Relaxed structures from a DFT study of an O vacancy in a stack of monoclinic HfO2(010) between Pt(111) electrodes

They can include metastable forms and reference structures, such as a clean host or a free molecule. Learned potentials proposed many of the starting structures, and made any amorphous part.

A periodic cell (Hf56O112Pt80, net moment 27.5 μB), relaxed in HSE06:
248
Lattice="10.9768 0 0 3.1423 9.7328 0 -0.1696 0.1661 30.4492" pbc="T T T"
Pt 2.193 2.293 0.001
Pt 6.308 4.594 0.01
Pt 11.902 4.753 0
Pt 6.691 9.616 0.027
Pt 7.594 2.163 0.117
Pt 10.326 2.298 0.066
Pt 9.115 4.77 0.069
Pt 5.181 7.115 0.106
Pt 10.603 7.215 0.06
Pt 3.82 9.632 0.122
Pt 9.38 9.58 0.076
Pt 12.037 9.553 0.098
Pt 2.386 7.167 0.189
Pt 3.502 1.436 2.293
Pt 0.745 1.479 2.34
Pt 4.956 3.848 2.272
Pt 2.207 3.897 2.257
Pt 3.733 6.288 2.326
Pt 6.481 6.275 2.293
Pt 5.174 8.777 2.318
Pt 6.21 1.406 2.42
Pt 7.72 3.844 2.365
Pt 10.455 3.868 2.364
Pt 9.207 6.29 2.382
Pt 11.939 6.323 2.41
Pt 7.94 8.718 2.386
Pt 8.969 1.426 2.478
Pt 10.671 8.74 2.467
Pt 13.408 8.749 2.457
Pt 3.563 3.025 4.543
Pt 2.084 0.587 4.612
Pt 4.808 0.593 4.639
Pt 6.311 3.004 4.608
Pt 11.797 3.023 4.624
Pt 2.33 5.443 4.6
Pt 5.053 5.454 4.557
Pt 7.796 5.472 4.604
Pt 6.509 7.896 4.566
Pt 10.341 0.605 4.721
Pt 9.056 3.028 4.702
Pt 10.543 5.461 4.664
Pt 3.77 7.889 4.671
Pt 9.293 7.91 4.684
Pt 12.038 7.903 4.708
Pt 7.58 0.6 4.79
Pt 3.659 4.625 6.815
Pt 6.442 4.632 6.794
Pt 5.16 7.072 6.832
Pt 2.173 2.166 6.873
Pt 4.915 2.163 6.853
Pt 11.886 4.637 6.893
Pt 7.926 7.041 6.865
Pt 6.589 9.443 6.895
Pt 3.832 9.48 6.945
Pt 7.724 2.248 7.005
Pt 10.409 2.194 6.998
Pt 9.17 4.637 6.955
Pt 2.428 7.057 7.009
Pt 10.643 7.081 6.973
Pt 9.31 9.484 7.018
Pt 12.073 9.488 7.065
Pt 5.104 3.832 9.002
Pt 3.534 1.239 9.145
Pt 2.375 3.823 9.071
Pt 6.526 6.216 9.086
Pt 0.729 1.236 9.194
Pt 6.337 1.426 9.151
Pt 3.819 6.272 9.242
Pt 12.043 6.247 9.263
Pt 7.925 8.495 9.274
Pt 5.18 8.6 9.324
Pt 10.693 8.675 9.334
Pt 10.58 3.818 9.364
Pt 7.881 3.926 9.353
Pt 9.038 1.368 9.516
Pt 9.363 6.213 9.454
Pt 13.439 8.628 9.471
O 3.557 0.945 11.138
O 6.35 1.794 11.094
O 2.393 3.732 11.065
O 0.863 1.264 11.198
O 4.354 6.026 11.195
O 7.544 4.383 11.371
O 7.778 8.011 11.37
O 10.305 8.862 11.359
Hf 11.52 3.127 11.714
Hf 6.338 6.16 11.79
Hf 12.35 8.842 11.916
Hf 5.314 0.294 11.958
Hf 7.917 2.549 12.204
Hf 9.571 7.018 12.193
Hf 5.218 9.704 12.232
Hf 3.482 4.669 12.453
O 11.661 7.177 12.721
O 9.945 2.498 12.836
O 5.477 4.803 13.037
O 3.052 9.044 13.164
O 8.535 0.48 13.308
O 5.439 7.78 13.25
O 3.772 0.132 13.367
O 1.45 4.12 13.356
O 7.77 6.487 13.368
O 6.198 1.627 13.453
O 10.059 5.459 13.453
O 1.413 1.35 13.629
O 3.833 3.041 13.617
O 9.237 8.61 13.594
O 2.988 6.103 13.734
O 7.743 3.544 13.922
Hf 10.393 1.08 14.334
Hf 11.936 5.873 14.382
Hf 5.7 3.412 14.532
Hf 7.277 8.255 14.495
Hf 3.844 7.595 14.792
Hf 6.995 0.3 14.915
Hf 2.295 2.711 14.922
Hf 8.566 5.125 14.901
O 12.776 7.481 15.42
O 11.195 2.563 15.518
O 6.519 4.99 15.598
O 8.185 9.748 15.678
O 8.882 0.836 15.864
O 10.473 5.681 15.943
O 5.732 8.106 15.889
O 3.407 9.369 15.907
O 1.833 4.494 15.981
O 8.119 6.907 16.018
O 6.533 2.025 16.069
O 4.202 3.243 16.058
O 2.618 1.293 16.346
O 4.14 6.231 16.342
O 10.482 8.584 16.325
O 8.882 3.786 16.429
Hf 10.902 3.897 17.036
Hf 12.477 8.762 16.975
Hf 4.63 1.429 17.082
Hf 6.173 6.328 17.056
Hf 8.085 2.248 17.506
Hf 3.366 4.676 17.474
Hf 9.662 7.095 17.48
Hf 4.923 9.52 17.455
O 10.101 2.36 18.147
O 11.694 7.224 18.107
O 5.369 4.825 18.18
O 6.929 9.655 18.176
O 1.468 4.089 18.507
O 7.732 6.527 18.534
O 3.034 8.958 18.468
O 8.513 0.435 18.567
O 6.159 1.655 18.575
O 3.812 2.872 18.628
O 10.095 5.316 18.609
O 5.369 7.742 18.586
O 1.466 1.141 18.948
O 7.729 3.584 18.988
O 3.031 6.018 18.979
O 9.329 8.445 18.977
Hf 10.424 0.997 19.62
Hf 11.992 5.886 19.626
Hf 7.296 8.309 19.645
Hf 5.709 3.457 19.654
Hf 6.976 0.255 20.075
Hf 2.278 2.661 20.066
Hf 8.549 5.121 20.09
Hf 3.839 7.548 20.061
O 11.243 2.517 20.736
O 12.785 7.43 20.73
O 6.533 4.974 20.767
O 8.108 9.837 20.756
O 8.88 0.81 21.091
O 4.185 3.254 21.126
O 10.456 5.709 21.122
O 5.76 8.116 21.105
O 1.817 4.462 21.172
O 8.105 6.9 21.227
O 3.409 9.34 21.175
O 6.519 2.026 21.26
O 8.901 3.727 21.528
O 4.178 6.196 21.544
O 2.644 1.304 21.558
O 10.432 8.65 21.603
Hf 10.887 3.885 22.206
Hf 6.19 6.345 22.238
Hf 12.468 8.778 22.232
Hf 4.644 1.462 22.262
Hf 3.348 4.653 22.632
Hf 8.074 2.211 22.697
Hf 9.659 7.126 22.693
Hf 4.951 9.52 22.658
O 10.095 2.363 23.339
O 5.339 4.838 23.357
O 11.674 7.249 23.369
O 7.011 9.649 23.375
O 3.802 2.879 23.728
O 1.443 4.075 23.71
O 10.079 5.304 23.727
O 5.386 7.73 23.735
O 3.039 8.921 23.679
O 8.506 0.432 23.774
O 7.749 6.598 23.753
O 6.175 1.627 23.865
O 7.682 3.662 24.026
O 2.986 6.011 24.113
O 1.512 1.122 24.153
O 9.414 8.396 24.345
Hf 10.441 0.982 24.795
Hf 5.683 3.464 24.793
Hf 11.97 5.84 24.795
Hf 7.36 8.368 24.877
Hf 8.516 5.149 25.183
Hf 3.891 7.473 25.198
Hf 2.314 2.675 25.292
Hf 7.053 0.227 25.467
O 6.555 4.962 25.873
O 11.287 2.426 25.969
O 8.184 9.819 26.081
O 8.944 0.688 26.214
O 4.224 3.099 26.213
O 10.366 5.664 26.208
O 12.877 7.171 26.164
O 5.768 8.102 26.201
O 3.43 9.204 26.253
O 8.906 3.556 26.371
O 1.759 4.412 26.387
O 8.092 6.866 26.628
O 4.25 6.033 26.662
O 2.616 1.337 26.798
O 6.578 1.988 26.785
O 10.612 8.512 27.089
Hf 10.704 3.788 27.342
Hf 6.197 6.283 27.434
Hf 4.581 1.519 27.486
Hf 12.684 8.948 27.496
Hf 2.623 5.634 27.83
Hf 5.01 9.417 27.751
Hf 9.8 6.819 27.938
Hf 7.788 3.15 28.05
O 6.345 4.557 28.438
O 8.973 4.944 28.434
O 11.518 5.408 28.416
O 9.73 2.474 28.528
O 6.898 9.649 28.495
O 2.217 7.381 28.645
O 5.083 7.531 28.578
O 3.254 9.846 28.593
Pt 4.746 2.38 30.203
Pt 3.442 4.801 30.242
Pt 7.767 7.329 30.412

A periodic cell (Hf56O111Pt80, net moment 27.2 μB), relaxed in HSE06:
247
Lattice="10.9768 0 0 3.1423 9.7328 0 -0.1696 0.1661 30.4492" pbc="T T T"
Pt 6.31 4.601 0.003
Pt 10.63 7.235 0.046
Pt 6.705 9.624 0.023
Pt 12.052 9.56 0.006
Pt 7.604 2.169 0.112
Pt 10.327 2.307 0.067
Pt 9.117 4.775 0.065
Pt 5.201 7.127 0.107
Pt 9.395 9.591 0.056
Pt 3.841 9.654 0.138
Pt 2.417 7.186 0.168
Pt 2.216 3.923 2.25
Pt 3.511 1.463 2.284
Pt 4.965 3.874 2.261
Pt 3.745 6.315 2.32
Pt 6.498 6.304 2.292
Pt 5.185 8.806 2.325
Pt 6.213 1.438 2.408
Pt 0.759 1.508 2.351
Pt 7.73 3.867 2.36
Pt 10.463 3.887 2.366
Pt 9.225 6.321 2.367
Pt 11.952 6.348 2.394
Pt 7.955 8.748 2.377
Pt 13.421 8.778 2.441
Pt 8.976 1.442 2.468
Pt 10.688 8.78 2.452
Pt 3.576 3.066 4.534
Pt 2.101 0.625 4.628
Pt 4.828 0.644 4.633
Pt 6.327 3.047 4.606
Pt 11.813 3.06 4.627
Pt 2.347 5.489 4.591
Pt 5.065 5.491 4.557
Pt 7.812 5.512 4.594
Pt 6.524 7.937 4.564
Pt 10.345 0.641 4.723
Pt 9.076 3.07 4.703
Pt 10.567 5.506 4.655
Pt 3.789 7.929 4.679
Pt 9.306 7.954 4.667
Pt 12.055 7.952 4.685
Pt 7.597 0.648 4.799
Pt 3.675 4.683 6.808
Pt 6.465 4.693 6.791
Pt 5.172 7.133 6.839
Pt 2.192 2.215 6.876
Pt 4.934 2.221 6.864
Pt 9.204 4.702 6.93
Pt 11.905 4.688 6.893
Pt 7.949 7.099 6.85
Pt 10.666 7.143 6.944
Pt 6.604 9.496 6.897
Pt 10.428 2.241 7.006
Pt 7.737 2.304 7.019
Pt 2.44 7.117 7.006
Pt 3.849 9.53 6.965
Pt 9.334 9.558 7.019
Pt 12.09 9.538 7.083
Pt 5.122 3.891 9.009
Pt 2.396 3.882 9.06
Pt 6.533 6.296 9.081
Pt 0.762 1.277 9.21
Pt 3.564 1.308 9.159
Pt 6.363 1.484 9.222
Pt 3.823 6.331 9.244
Pt 7.934 8.586 9.225
Pt 7.872 3.993 9.3
Pt 12.056 6.307 9.262
Pt 10.724 8.744 9.333
Pt 10.571 3.882 9.383
Pt 9.376 6.303 9.404
Pt 5.203 8.646 9.4
Pt 9.075 1.429 9.536
Pt 13.462 8.681 9.508
O 2.438 3.761 11.065
O 3.607 1.001 11.181
O 0.914 1.276 11.232
O 6.458 1.836 11.223
O 4.314 6.097 11.216
O 7.626 4.62 11.368
O 10.261 8.841 11.38
O 7.745 8.006 11.493
Hf 11.575 3.155 11.657
Hf 6.298 6.268 11.781
Hf 5.336 0.299 11.948
Hf 8.119 2.758 11.921
Hf 12.296 8.832 11.89
Hf 9.531 6.975 12.15
Hf 5.291 9.703 12.186
Hf 3.468 4.728 12.453
O 11.632 7.141 12.7
O 10.024 2.529 12.85
O 5.458 4.843 13.025
O 2.972 9.004 13.222
O 8.524 0.542 13.266
O 5.411 7.791 13.279
O 3.813 0.098 13.429
O 1.437 4.116 13.364
O 7.739 6.473 13.44
O 10.026 5.427 13.452
O 5.974 1.55 13.569
O 3.802 3.073 13.595
O 1.415 1.264 13.668
O 9.31 8.553 13.668
O 7.713 3.478 13.816
O 2.94 6.125 13.784
Hf 10.391 1.064 14.267
Hf 11.892 5.875 14.369
Hf 5.677 3.419 14.468
Hf 7.331 8.219 14.517
Hf 6.975 0.4 14.757
Hf 3.841 7.623 14.755
Hf 2.299 2.674 14.891
Hf 8.529 5.041 14.854
O 12.61 7.526 15.456
O 11.202 2.461 15.559
O 6.511 4.934 15.602
O 8.748 0.591 15.919
O 5.761 8.071 15.896
O 8.48 9.508 15.892
O 4.195 3.211 16.043
O 1.804 4.442 15.977
O 10.434 5.657 15.966
O 3.423 9.323 15.955
O 6.534 2.042 16.055
O 8.113 6.816 16.059
O 2.717 1.193 16.27
O 4.113 6.22 16.327
O 8.887 3.689 16.381
Hf 10.899 3.828 17.01
Hf 6.131 6.282 17.038
Hf 4.672 1.394 17.067
Hf 12.622 8.748 17.071
Hf 8.062 2.204 17.515
Hf 3.344 4.643 17.451
Hf 4.981 9.507 17.459
Hf 9.522 6.885 17.573
O 11.542 7.278 18.011
O 10.076 2.312 18.151
O 5.328 4.812 18.199
O 6.938 9.655 18.204
O 1.447 4.078 18.499
O 3.079 8.939 18.501
O 8.51 0.362 18.555
O 6.162 1.617 18.571
O 3.806 2.835 18.607
O 10.052 5.245 18.628
O 7.698 6.45 18.566
O 5.379 7.72 18.585
O 1.461 1.149 18.916
O 2.971 6.053 18.908
O 9.297 8.413 18.897
O 7.708 3.554 18.974
Hf 11.978 5.872 19.623
Hf 10.434 0.987 19.657
Hf 5.69 3.42 19.659
Hf 7.28 8.277 19.66
Hf 6.965 0.204 20.079
Hf 2.281 2.64 20.071
Hf 3.842 7.514 20.074
Hf 8.511 5.051 20.154
O 11.248 2.492 20.747
O 12.767 7.418 20.694
O 6.517 4.919 20.793
O 8.11 9.783 20.759
O 8.869 0.776 21.083
O 4.17 3.22 21.115
O 1.808 4.463 21.141
O 10.439 5.669 21.108
O 5.747 8.079 21.104
O 6.51 1.979 21.243
O 8.09 6.862 21.226
O 3.406 9.305 21.172
O 2.635 1.267 21.541
O 8.892 3.666 21.537
O 4.162 6.149 21.519
O 10.424 8.602 21.578
Hf 10.878 3.862 22.233
Hf 12.458 8.752 22.247
Hf 4.634 1.43 22.274
Hf 6.17 6.323 22.268
Hf 3.333 4.626 22.648
Hf 8.051 2.166 22.724
Hf 9.644 7.102 22.71
Hf 4.942 9.495 22.683
O 10.081 2.328 23.343
O 11.663 7.215 23.346
O 5.319 4.808 23.357
O 6.998 9.616 23.371
O 3.789 2.844 23.72
O 1.439 4.053 23.694
O 10.061 5.277 23.714
O 7.736 6.578 23.747
O 5.358 7.697 23.729
O 3.027 8.906 23.68
O 8.493 0.388 23.778
O 6.162 1.604 23.842
O 7.672 3.637 24.019
O 2.981 5.994 24.101
O 1.504 1.1 24.157
O 9.408 8.369 24.342
Hf 10.431 0.954 24.828
Hf 5.678 3.435 24.808
Hf 11.969 5.83 24.816
Hf 7.351 8.341 24.902
Hf 8.505 5.129 25.196
Hf 3.852 7.46 25.236
Hf 2.304 2.657 25.304
Hf 7.045 0.182 25.506
O 6.543 4.949 25.861
O 11.279 2.416 25.968
O 12.859 7.15 26.136
O 8.174 9.804 26.076
O 8.929 0.685 26.23
O 4.211 3.094 26.208
O 10.349 5.658 26.195
O 5.743 8.095 26.19
O 3.4 9.201 26.284
O 8.902 3.535 26.36
O 1.748 4.399 26.377
O 8.072 6.86 26.604
O 4.24 6.017 26.669
O 2.616 1.325 26.793
O 6.564 1.984 26.758
O 10.59 8.515 27.097
Hf 10.694 3.789 27.35
Hf 6.189 6.272 27.442
Hf 4.575 1.52 27.502
Hf 12.651 9.033 27.625
Hf 2.609 5.622 27.841
Hf 5.013 9.409 27.76
Hf 9.787 6.813 27.965
Hf 7.784 3.135 28.052
O 6.35 4.548 28.424
O 8.974 4.929 28.412
O 11.507 5.429 28.399
O 9.729 2.465 28.519
O 6.904 9.64 28.484
O 0.145 0.166 28.61
O 2.26 7.395 28.608
O 5.091 7.532 28.574
Pt 4.754 2.386 30.175
Pt 3.448 4.806 30.233
Pt 2.03 2.467 30.431
Pt 11.74 4.928 30.445
Pt 7.791 7.337 30.382

A periodic cell (Hf56O111Pt80, net moment 28.3 μB), relaxed in HSE06:
247
Lattice="10.9768 0 0 3.1423 9.7328 0 -0.1696 0.1661 30.4492" pbc="T T T"
Pt 6.322 4.575 0.002
Pt 11.912 4.734 -0.002
Pt 9.126 4.758 0.049
Pt 10.636 7.207 0.046
Pt 12.053 9.53 0.005
Pt 6.714 9.6 0.023
Pt 9.4 9.566 0.034
Pt 7.609 2.141 0.098
Pt 10.329 2.281 0.055
Pt 5.2 7.104 0.106
Pt 3.845 9.624 0.128
Pt 2.423 7.161 0.171
Pt 3.522 1.417 2.291
Pt 0.776 1.466 2.344
Pt 4.999 3.823 2.285
Pt 7.754 3.826 2.329
Pt 2.24 3.882 2.261
Pt 10.489 3.851 2.344
Pt 3.761 6.274 2.312
Pt 6.51 6.268 2.288
Pt 5.193 8.766 2.325
Pt 6.223 1.378 2.384
Pt 8.991 1.396 2.438
Pt 9.235 6.283 2.35
Pt 11.967 6.311 2.391
Pt 7.958 8.702 2.374
Pt 10.691 8.737 2.449
Pt 13.429 8.729 2.438
Pt 3.579 3.021 4.544
Pt 2.109 0.583 4.631
Pt 4.833 0.602 4.64
Pt 6.336 3.006 4.579
Pt 9.104 3.038 4.639
Pt 11.827 3.024 4.628
Pt 2.367 5.451 4.597
Pt 5.064 5.454 4.556
Pt 7.817 5.472 4.563
Pt 10.602 5.475 4.628
Pt 6.525 7.893 4.578
Pt 7.593 0.563 4.747
Pt 10.351 0.588 4.684
Pt 3.799 7.882 4.679
Pt 9.296 7.9 4.661
Pt 12.057 7.894 4.701
Pt 3.679 4.648 6.822
Pt 6.477 4.656 6.771
Pt 9.221 4.667 6.845
Pt 2.199 2.179 6.88
Pt 4.926 2.182 6.87
Pt 7.693 2.204 6.866
Pt 11.904 4.646 6.906
Pt 5.168 7.084 6.853
Pt 7.94 7.068 6.855
Pt 10.661 7.112 6.946
Pt 3.841 9.486 6.945
Pt 6.59 9.455 6.912
Pt 10.422 2.21 6.953
Pt 2.432 7.069 7.012
Pt 9.329 9.527 7.036
Pt 12.091 9.491 7.056
Pt 5.108 3.857 9.014
Pt 2.377 3.846 9.072
Pt 7.845 3.845 9.078
Pt 6.53 6.213 9.11
Pt 0.772 1.242 9.167
Pt 3.59 1.286 9.162
Pt 7.91 8.547 9.232
Pt 6.394 1.474 9.266
Pt 9.321 6.224 9.274
Pt 3.814 6.307 9.256
Pt 12.027 6.256 9.265
Pt 10.685 8.684 9.333
Pt 9.084 1.401 9.383
Pt 10.531 3.821 9.424
Pt 5.202 8.61 9.414
Pt 13.432 8.655 9.492
O 2.453 3.732 11.074
O 3.663 1.033 11.178
O 0.907 1.226 11.176
O 4.283 6.167 11.229
O 6.638 1.933 11.279
O 10.248 8.809 11.37
O 7.727 8.064 11.501
O 8.028 5.213 11.636
Hf 11.61 3.089 11.692
Hf 8.198 3.187 11.772
Hf 6.279 6.403 11.845
Hf 12.268 8.766 11.923
Hf 5.417 0.369 11.95
Hf 9.41 6.909 12.168
Hf 5.33 9.725 12.164
Hf 3.467 4.765 12.429
O 11.61 7.074 12.671
O 9.933 2.523 12.761
O 5.489 4.836 12.937
O 2.998 9.015 13.212
O 5.385 7.846 13.269
O 3.818 0.149 13.426
O 8.552 0.397 13.368
O 1.416 4.138 13.361
O 9.991 5.456 13.538
O 1.381 1.368 13.57
O 5.959 1.559 13.601
O 3.8 3.124 13.593
O 7.681 6.607 13.592
O 9.31 8.591 13.671
O 7.695 3.552 13.764
O 2.942 6.132 13.799
Hf 10.37 1.065 14.239
Hf 5.682 3.441 14.445
Hf 11.874 5.89 14.388
Hf 7.349 8.334 14.598
Hf 6.993 0.416 14.764
Hf 3.827 7.651 14.752
Hf 2.289 2.709 14.878
Hf 8.482 5.091 14.893
O 11.179 2.484 15.53
O 12.593 7.557 15.451
O 6.467 4.957 15.605
O 5.734 8.099 15.908
O 3.404 9.362 15.938
O 8.509 9.529 15.943
O 8.736 0.637 15.971
O 4.178 3.237 16.04
O 1.788 4.459 15.974
O 10.423 5.688 16.01
O 6.524 2.085 16.056
O 8.081 6.843 16.134
O 2.714 1.201 16.237
O 4.092 6.252 16.344
O 8.864 3.716 16.393
Hf 10.882 3.84 17.006
Hf 4.666 1.438 17.074
Hf 6.115 6.308 17.054
Hf 12.611 8.771 17.077
Hf 3.335 4.664 17.449
Hf 8.05 2.216 17.518
Hf 4.972 9.532 17.454
Hf 9.516 6.897 17.605
O 11.54 7.301 18.028
O 10.069 2.329 18.151
O 5.317 4.83 18.209
O 6.924 9.684 18.204
O 1.44 4.096 18.494
O 3.075 8.958 18.495
O 8.507 0.379 18.58
O 6.157 1.634 18.575
O 3.801 2.849 18.607
O 7.685 6.463 18.605
O 5.372 7.746 18.59
O 10.048 5.255 18.651
O 1.451 1.174 18.911
O 2.965 6.065 18.919
O 9.287 8.433 18.917
O 7.702 3.569 18.989
Hf 11.974 5.885 19.629
Hf 10.425 1.004 19.659
Hf 5.688 3.439 19.665
Hf 7.272 8.301 19.663
Hf 6.961 0.222 20.089
Hf 2.275 2.657 20.071
Hf 3.836 7.528 20.077
Hf 8.503 5.067 20.167
O 11.242 2.509 20.749
O 12.763 7.433 20.701
O 6.51 4.929 20.81
O 8.103 9.803 20.767
O 8.867 0.793 21.098
O 4.164 3.235 21.119
O 1.803 4.477 21.145
O 10.435 5.686 21.123
O 5.742 8.093 21.11
O 8.082 6.879 21.243
O 3.402 9.322 21.17
O 6.505 1.994 21.252
O 2.629 1.283 21.543
O 8.889 3.68 21.549
O 4.157 6.166 21.526
O 10.419 8.618 21.588
Hf 10.875 3.874 22.238
Hf 4.629 1.445 22.278
Hf 6.168 6.337 22.273
Hf 12.455 8.764 22.251
Hf 3.33 4.638 22.649
Hf 8.049 2.177 22.728
Hf 9.642 7.111 22.714
Hf 4.939 9.508 22.681
O 10.08 2.34 23.351
O 5.313 4.824 23.367
O 11.662 7.226 23.354
O 6.995 9.629 23.376
O 3.788 2.857 23.725
O 1.437 4.064 23.698
O 10.062 5.287 23.724
O 5.359 7.711 23.735
O 3.027 8.915 23.678
O 8.491 0.399 23.784
O 6.159 1.613 23.849
O 7.732 6.583 23.758
O 7.667 3.648 24.023
O 2.978 6.003 24.108
O 1.503 1.11 24.157
O 9.405 8.378 24.345
Hf 10.432 0.962 24.825
Hf 5.676 3.445 24.81
Hf 11.967 5.838 24.817
Hf 7.35 8.35 24.901
Hf 8.505 5.134 25.2
Hf 3.862 7.459 25.236
Hf 2.307 2.661 25.307
Hf 7.046 0.189 25.505
O 6.546 4.949 25.872
O 11.285 2.416 25.971
O 12.86 7.17 26.14
O 8.175 9.804 26.082
O 8.933 0.68 26.231
O 4.213 3.094 26.216
O 10.354 5.659 26.203
O 5.749 8.09 26.198
O 3.413 9.202 26.274
O 8.907 3.532 26.354
O 1.753 4.404 26.377
O 8.077 6.859 26.611
O 4.241 6.017 26.675
O 2.617 1.325 26.796
O 6.567 1.98 26.761
O 10.592 8.506 27.09
Hf 10.699 3.786 27.348
Hf 4.576 1.514 27.504
Hf 6.198 6.27 27.453
Hf 12.661 8.986 27.582
Hf 5.012 9.407 27.761
Hf 2.622 5.601 27.854
Hf 7.789 3.125 28.044
Hf 9.784 6.812 27.962
O 6.349 4.534 28.425
O 8.979 4.92 28.407
O 11.518 5.411 28.407
O 9.736 2.454 28.51
O 6.902 9.634 28.484
O 2.262 7.37 28.613
O 5.093 7.527 28.577
O 3.274 9.865 28.605
Pt 4.756 2.364 30.182
Pt 3.456 4.779 30.249
Pt 2.032 2.44 30.442
Pt 7.794 7.315 30.36
